Relaxed surfaces of ScSe2 (C2/m)

Miller indices refer to the conventional cell with roughly a = 14.4 Å, b = 3.9 Å, c = 5.4 Å, beta = 99.9°. A slab's termination, or an adsorbate's site, needn't be the most stable one. Unless it was free, the lattice is the bulk crystal's, which may come from another functional.

A (20-1) slab (6 Sc and 12 Se atoms), relaxed in r2SCAN+rVV10:
18
Lattice="3.8693 0 0 1.9346 8.1341 0 0 0 27.2568" pbc="T T F"
Se 3.869 6.972 7.51
Se 1.935 3.885 8.316
Sc 3.869 0.218 8.66
Se 1.935 1.899 9.635
Sc 3.869 5.335 9.589
Se 1.935 6.908 10.756
Se 3.869 4.028 11.992
Se 1.935 1.006 12.996
Sc 1.935 5.609 13.084
Sc 3.869 2.526 14.172
Se 3.869 7.128 14.261
Se 1.935 4.106 15.265
Se 3.869 1.226 16.501
Se 3.869 6.235 17.622
Sc 1.935 2.799 17.668
Sc 1.935 7.916 18.597
Se 3.869 4.249 18.941
Se 1.935 1.163 19.746

A (001) slab (6 Sc and 12 Se atoms), relaxed in r2SCAN+rVV10:
18
Lattice="3.8693 0 0 1.9346 7.0393 0 0 0 28.3701" pbc="T T F"
Se 1.935 0.824 7.406
Se 1.935 4.401 7.485
Sc 3.869 2.677 8.086
Se 1.935 0.271 9.728
Sc 1.935 5.343 9.924
Se 3.869 3.545 10.517
Se 1.935 5.872 12.645
Se 1.935 2.096 13.069
Sc 3.869 4 13.135
Sc 1.935 6.441 15.235
Se 1.935 1.306 15.301
Se 3.869 4.569 15.725
Se 1.935 6.896 17.854
Sc 3.869 5.098 18.446
Se 1.935 3.131 18.642
Sc 3.869 0.725 20.284
Se 3.869 6.041 20.885
Se 1.935 2.577 20.964

A (10-1) slab (10 Sc and 20 Se atoms), relaxed in r2SCAN+rVV10:
30
Lattice="3.8693 0 0 0 14.2424 0 0 0 27.1655" pbc="T T F"
Se 0 6.121 7.226
Se 0 2.441 8.074
Se 0 9.722 8.306
Sc 1.935 4.132 8.607
Sc 1.935 7.925 8.577
Se 0 5.994 9.664
Se 1.935 13.85 9.778
Sc 0 1.392 10.569
Sc 0 10.44 10.884
Se 1.935 3.261 11.063
Se 1.935 8.621 11.072
Se 1.935 12.247 11.543
Se 0 6.269 12.809
Se 0 0.822 13.243
Sc 1.935 2.651 13.562
Sc 1.935 8.092 13.603
Se 0 9.922 13.922
Se 0 4.475 14.357
Se 1.935 12.739 15.622
Se 1.935 2.122 16.093
Se 1.935 7.482 16.103
Sc 0 0.303 16.281
Sc 0 9.351 16.596
Se 1.935 11.136 17.388
Se 0 4.75 17.502
Sc 1.935 2.819 18.589
Sc 1.935 6.611 18.559
Se 0 1.021 18.86
Se 0 8.302 19.092
Se 0 4.622 19.939

A (100) slab (4 Sc and 8 Se atoms), relaxed in r2SCAN+rVV10:
12
Lattice="3.8693 0 0 0 5.3465 0 0 0 27.7184" pbc="T T F"
Se 0 5.019 7.588
Sc 1.935 5.027 9.3
Se 1.935 2.35 9.506
Se 0 5.03 11.347
Sc 0 2.359 11.369
Se 1.935 2.059 13.306
Se 1.935 4.155 14.412
Sc 0 3.855 16.349
Se 0 1.184 16.372
Se 1.935 3.864 18.212
Sc 1.935 1.187 18.419
Se 0 1.195 20.131

A (20-1) slab (10 Sc and 20 Se atoms), relaxed in r2SCAN+rVV10 with the first 12 atoms held:
30
Lattice="3.8693 0 0 1.9346 8.1341 0 0 0 36.3927" pbc="T T F"
Sc 3.869 2.49 14.233
Se 3.869 7.122 14.252
Se 1.935 4.133 15.239
Se 3.869 1.223 16.586
Sc 1.935 2.866 17.591
Se 3.869 6.368 17.573
Se 3.869 4.344 18.82
Sc 1.935 7.846 18.801
Se 1.935 1.355 19.807
Se 1.935 6.579 21.154
Se 3.869 3.589 22.141
Sc 1.935 0.087 22.159
Se 3.869 6.944 7.504
Se 1.935 3.878 8.311
Sc 3.869 0.202 8.638
Se 1.935 1.881 9.614
Sc 3.869 5.313 9.596
Se 1.935 6.905 10.742
Se 3.869 4.009 12.006
Se 1.935 1.017 13.009
Sc 1.935 5.61 13.052
Sc 1.935 5.101 23.341
Se 3.869 1.56 23.384
Se 3.869 6.703 24.387
Se 1.935 3.807 25.651
Se 3.869 0.697 26.779
Sc 3.869 5.399 26.796
Sc 1.935 2.376 27.755
Se 1.935 6.834 28.082
Se 3.869 3.768 28.889
